Relaxed structures: Pm-3m LuPd(110) on Ama2 Sr2SnS4(100)

9 cells of LuPd(110) on 4 of Sr2SnS4(100), with [001] along [010]; the film is strained by +1.4% and +1.0% in the plane and −1.1% along its normal. The learned potential PET-MAD placed the film on the substrate, for up to three pairs of terminations. DFT then relaxed up to 6 Å on each side of the interface, with the rest of the substrate held and the rest of the film rigid, and the same atoms of each slab alone.

The interface (45 Lu, 45 Pd, 64 S, 16 Sn and 32 Sr atoms), relaxed in r2SCAN+rVV10:
202
Lattice="-8.4424 5.9473 0 -8.3791 -11.8945 0 0 0 44.8" pbc="T T F"
Sr -12.562 -0.159 7.175
Sr -8.373 5.789 7.175
S -6.984 -5.441 7.351
S -2.794 0.506 7.351
S -13.849 -5.722 7.465
S -9.659 0.226 7.465
S -10.405 -4.54 9.008
S -6.215 1.408 9.008
Sn -12.79 -4.373 9.148
Sn -8.6 1.574 9.148
S -10.948 -7.749 9.241
S -6.758 -1.802 9.241
S -8.164 -10.266 9.292
Sn -10.591 -10.081 9.269
S -3.974 -4.319 9.292
Sn -6.401 -4.133 9.269
S -13.185 -1.981 9.277
S -8.995 3.966 9.277
Sr -7.862 -7.415 9.42
Sr -3.673 -1.468 9.42
Sr -13.872 -7.792 9.675
Sr -9.682 -1.845 9.675
S -13.472 -5.301 11.282
S -7.188 -5.231 11.275
S -9.282 0.646 11.282
S -2.998 0.716 11.275
Sr -8.367 -11.876 11.747
Sr -10.514 -5.875 11.711
Sr -4.177 -5.928 11.747
Sr -6.324 0.072 11.711
S -8.885 -8.558 12.307
S -11.011 -2.611 12.307
S -4.696 -2.611 12.307
S -6.822 3.337 12.307
Sr -10.83 -9.82 14.257
Sn -14.372 -7.433 14.257
Sn -8.056 -7.433 14.257
S -12.021 -6.999 14.257
S -5.705 -6.999 14.257
S -15.458 -5.263 14.257
S -9.142 -5.263 14.257
Sr -12.956 -3.873 14.257
Sr -6.64 -3.873 14.257
Sn -10.182 -1.486 14.257
Sn -3.866 -1.486 14.257
S -7.832 -1.052 14.257
S -1.516 -1.052 14.257
S -11.269 0.684 14.257
S -4.953 0.684 14.257
Sr -8.767 2.074 14.257
S -8.885 -8.558 16.207
S -11.011 -2.611 16.207
S -4.696 -2.611 16.207
S -6.822 3.337 16.207
Sr -10.508 -5.951 16.756
Sr -4.192 -5.951 16.756
Sr -6.319 -0.004 16.756
Sr -0.003 -0.004 16.756
S -13.509 -5.3 17.304
S -7.193 -5.3 17.304
S -9.32 0.647 17.304
S -3.004 0.647 17.304
S -8.194 -10.38 19.255
Sn -10.603 -10.088 19.255
S -10.986 -7.729 19.255
Sr -14.043 -7.557 19.255
Sr -7.727 -7.557 19.255
S -10.32 -4.433 19.255
S -4.005 -4.433 19.255
Sn -12.729 -4.141 19.255
Sn -6.413 -4.141 19.255
S -13.112 -1.781 19.255
S -6.796 -1.781 19.255
Sr -9.854 -1.609 19.255
Sr -3.538 -1.609 19.255
S -6.131 1.514 19.255
Sn -8.54 1.806 19.255
S -8.923 4.166 19.255
S -13.588 -5.382 21.157
S -7.235 -5.266 21.24
S -2.866 0.543 21.244
S -9.438 0.601 21.154
Sr -16.71 -6.006 21.615
Sr -10.415 -5.497 21.835
Sr -6.607 -0.211 21.791
Sr -12.498 0.129 21.866
S -8.109 -8.718 22.152
S -4.701 -2.697 22.25
S -11.241 -2.646 22.627
S -7.214 2.971 22.886
S -11.703 -7.673 23.062
Sr -14.037 -3.575 23.456
Sn -8.09 -6.957 23.852
Sr -10.608 -10.118 24.023
Sn -4.21 -0.973 24.036
Sn -14.14 -7.409 24.222
Sr -6.685 -3.878 24.188
S -8.002 -1.373 24.294
S -16.419 -5.482 24.372
S -5.608 -6.74 24.551
Sr -9.789 3.581 24.647
Sn -10.395 -1.891 24.987
Sr -6.836 1.107 25.362
Sr -11.348 -6.606 25.657
S -4.495 -2.88 25.865
S -9.852 0.991 25.981
S -4.36 2.673 26.048
S -8.431 -8.114 26.157
S -9.417 -4.398 26.23
S -13.316 -4.205 26.219
S -2.135 -0.143 26.564
S -7.688 3.776 26.568
Lu -16.476 -5.557 26.966
Lu -5.786 -7.844 27.137
Lu -3.2 -4.297 27.816
Lu -11.414 -3.993 28.035
Lu -5.897 -2.221 28.007
Lu -8.64 -6.164 28.066
Lu -8.869 -0.346 28.058
Lu -3.054 1.655 28.107
Lu -5.739 3.703 28.165
Pd -14.034 -5.358 28.321
Pd -8.552 -3.167 28.324
Pd -3.211 -1.453 28.322
Pd -8.809 2.439 28.288
Pd -8.823 -9.118 28.408
Pd -5.921 -5.233 28.37
Pd -11.658 -1.211 28.377
Pd -6.008 0.639 28.463
Pd -11.381 -7.04 28.601
Lu -7.21 -10.175 30.34
Pd -4.386 -3.214 30.345
Pd -10.167 0.832 30.345
Pd -7.293 -7.237 30.425
Lu -1.597 -2.162 30.37
Pd -7.362 -1.344 30.429
Lu -4.537 -6.237 30.487
Pd -10.025 -5.128 30.478
Lu -7.251 -4.211 30.535
Pd -12.874 -3.248 30.488
Lu -10.109 -2.204 30.541
Lu -4.499 -0.32 30.531
Pd -1.676 0.819 30.532
Lu -7.362 1.695 30.524
Pd -4.494 2.64 30.5
Pd -7.18 4.763 30.486
Lu -10.04 -8.19 30.605
Lu -12.85 -6.162 30.607
Pd -8.663 -9.184 32.833
Lu -5.86 -8.192 32.833
Pd -11.477 -7.201 32.833
Lu -8.674 -6.21 32.833
Pd -14.291 -5.219 32.833
Pd -5.87 -5.219 32.833
Lu -11.488 -4.227 32.833
Lu -3.067 -4.227 32.833
Pd -8.684 -3.236 32.833
Lu -5.881 -2.245 32.833
Pd -11.498 -1.254 32.833
Pd -3.077 -1.254 32.833
Lu -8.695 -0.263 32.833
Lu -0.274 -0.263 32.833
Pd -5.891 0.729 32.833
Lu -3.088 1.72 32.833
Pd -8.705 2.711 32.833
Lu -5.902 3.702 32.833
Lu -7.259 -10.183 35.159
Lu -10.073 -8.2 35.159
Lu -12.887 -6.218 35.159
Lu -4.466 -6.218 35.159
Lu -7.28 -4.235 35.159
Lu -10.094 -2.253 35.159
Lu -1.673 -2.253 35.159
Lu -4.487 -0.271 35.159
Lu -7.301 1.712 35.159
Pd -7.273 -7.207 35.292
Pd -10.087 -5.225 35.292
Pd -12.901 -3.243 35.292
Pd -4.48 -3.243 35.292
Pd -7.294 -1.26 35.292
Pd -10.108 0.722 35.292
Pd -1.687 0.722 35.292
Pd -4.501 2.705 35.292
Pd -7.315 4.687 35.292
Pd -8.675 -9.198 37.35
Pd -11.489 -7.216 37.35
Pd -14.303 -5.234 37.35
Pd -5.882 -5.234 37.35
Pd -8.696 -3.251 37.35
Pd -11.51 -1.269 37.35
Pd -3.089 -1.269 37.35
Pd -5.903 0.714 37.35
Pd -8.717 2.696 37.35
Lu -5.869 -8.2 37.596
Lu -8.683 -6.218 37.596
Lu -11.497 -4.236 37.596
Lu -3.076 -4.236 37.596
Lu -5.89 -2.253 37.596
Lu -8.704 -0.271 37.596
Lu -0.283 -0.271 37.596
Lu -3.097 1.712 37.596
Lu -5.911 3.694 37.596

The strained slab of Pm-3m LuPd(110) alone (45 Lu and 45 Pd atoms), relaxed in r2SCAN+rVV10:
90
Lattice="-8.4424 5.9473 0 -8.3791 -11.8945 0 0 0 23.04" pbc="T T F"
Lu -5.929 -8.268 6.816
Lu -8.743 -6.286 6.816
Lu -11.557 -4.304 6.816
Lu -3.136 -4.304 6.816
Lu -5.95 -2.321 6.816
Lu -8.764 -0.339 6.816
Lu -0.343 -0.339 6.816
Lu -3.157 1.644 6.816
Lu -5.971 3.626 6.816
Pd -8.734 -9.263 7.034
Pd -11.549 -7.281 7.034
Pd -14.363 -5.298 7.034
Pd -5.941 -5.298 7.034
Pd -8.755 -3.316 7.034
Pd -11.57 -1.333 7.034
Pd -3.148 -1.333 7.034
Pd -5.962 0.649 7.034
Pd -8.777 2.632 7.034
Pd -7.336 -7.277 9.097
Pd -10.15 -5.295 9.097
Pd -12.964 -3.313 9.097
Pd -4.543 -3.313 9.097
Pd -7.357 -1.33 9.097
Pd -10.171 0.652 9.097
Pd -1.75 0.652 9.097
Pd -4.564 2.635 9.097
Pd -7.378 4.617 9.097
Lu -7.324 -10.251 9.188
Lu -10.138 -8.269 9.188
Lu -12.952 -6.286 9.188
Lu -4.531 -6.286 9.188
Lu -7.345 -4.304 9.188
Lu -10.159 -2.321 9.188
Lu -1.738 -2.321 9.188
Lu -4.552 -0.339 9.188
Lu -7.366 1.643 9.188
Pd -8.73 -9.258 11.519
Lu -5.926 -8.266 11.519
Pd -11.544 -7.275 11.519
Lu -8.741 -6.284 11.519
Pd -14.358 -5.293 11.519
Pd -5.937 -5.293 11.519
Lu -11.555 -4.302 11.519
Lu -3.133 -4.301 11.519
Pd -8.751 -3.31 11.519
Lu -5.948 -2.319 11.519
Pd -11.565 -1.328 11.519
Pd -3.144 -1.328 11.519
Lu -8.762 -0.337 11.519
Lu -0.34 -0.337 11.519
Pd -5.958 0.654 11.519
Lu -3.155 1.646 11.519
Pd -8.772 2.637 11.519
Lu -5.969 3.628 11.519
Lu -7.326 -10.257 13.844
Lu -10.14 -8.274 13.844
Lu -12.954 -6.292 13.844
Lu -4.533 -6.292 13.844
Lu -7.347 -4.309 13.844
Lu -10.161 -2.327 13.844
Lu -1.74 -2.327 13.844
Lu -4.554 -0.345 13.844
Lu -7.368 1.638 13.844
Pd -7.34 -7.281 13.977
Pd -10.154 -5.299 13.977
Pd -12.968 -3.317 13.977
Pd -4.547 -3.317 13.977
Pd -7.361 -1.334 13.977
Pd -10.175 0.648 13.977
Pd -1.754 0.648 13.977
Pd -4.568 2.631 13.977
Pd -7.382 4.613 13.977
Pd -8.742 -9.272 16.035
Pd -11.556 -7.29 16.035
Pd -14.37 -5.308 16.035
Pd -5.949 -5.308 16.035
Pd -8.763 -3.325 16.035
Pd -11.577 -1.343 16.035
Pd -3.156 -1.343 16.035
Pd -5.97 0.64 16.035
Pd -8.784 2.622 16.035
Lu -5.936 -8.274 16.281
Lu -8.75 -6.292 16.281
Lu -11.564 -4.31 16.281
Lu -3.143 -4.31 16.281
Lu -5.957 -2.327 16.281
Lu -8.771 -0.345 16.281
Lu -0.35 -0.345 16.281
Lu -3.164 1.638 16.281
Lu -5.978 3.62 16.281
